Relaxed structures from a DFT study of a free-standing 0.9 nm thick (010) film of TiSi2 (Cmcm); 6 atomic layers, both faces Si-terminated and cut 1.99 Å above the next Ti layer

They can include metastable forms, forms that only their symmetry keeps from distorting, and reference structures, such as a clean host or a free molecule. Many lattices were held, and may come from another functional.

A film (6 Si and 2 Ti atoms), relaxed in PBEsol:
8
Lattice="3.5282 0 0 0 3.5661 0 0 0 21.8" pbc="T T F"
Si 1.764 2.675 7.485
Si 0 0.892 7.58
Ti 0 2.675 9.57
Si 1.764 0.892 10.051
Si 1.764 2.675 11.749
Ti 0 0.892 12.23
Si 0 2.675 14.22
Si 1.764 0.892 14.315

A film (6 Si and 2 Ti atoms), relaxed in r2SCAN:
8
Lattice="3.5282 0 0 0 3.5661 0 0 0 21.8" pbc="T T F"
Si 1.764 2.675 7.443
Si 0 0.892 7.519
Ti 0 2.675 9.545
Si 1.764 0.892 10.07
Si 1.764 2.675 11.73
Ti 0 0.892 12.255
Si 0 2.675 14.281
Si 1.764 0.892 14.357
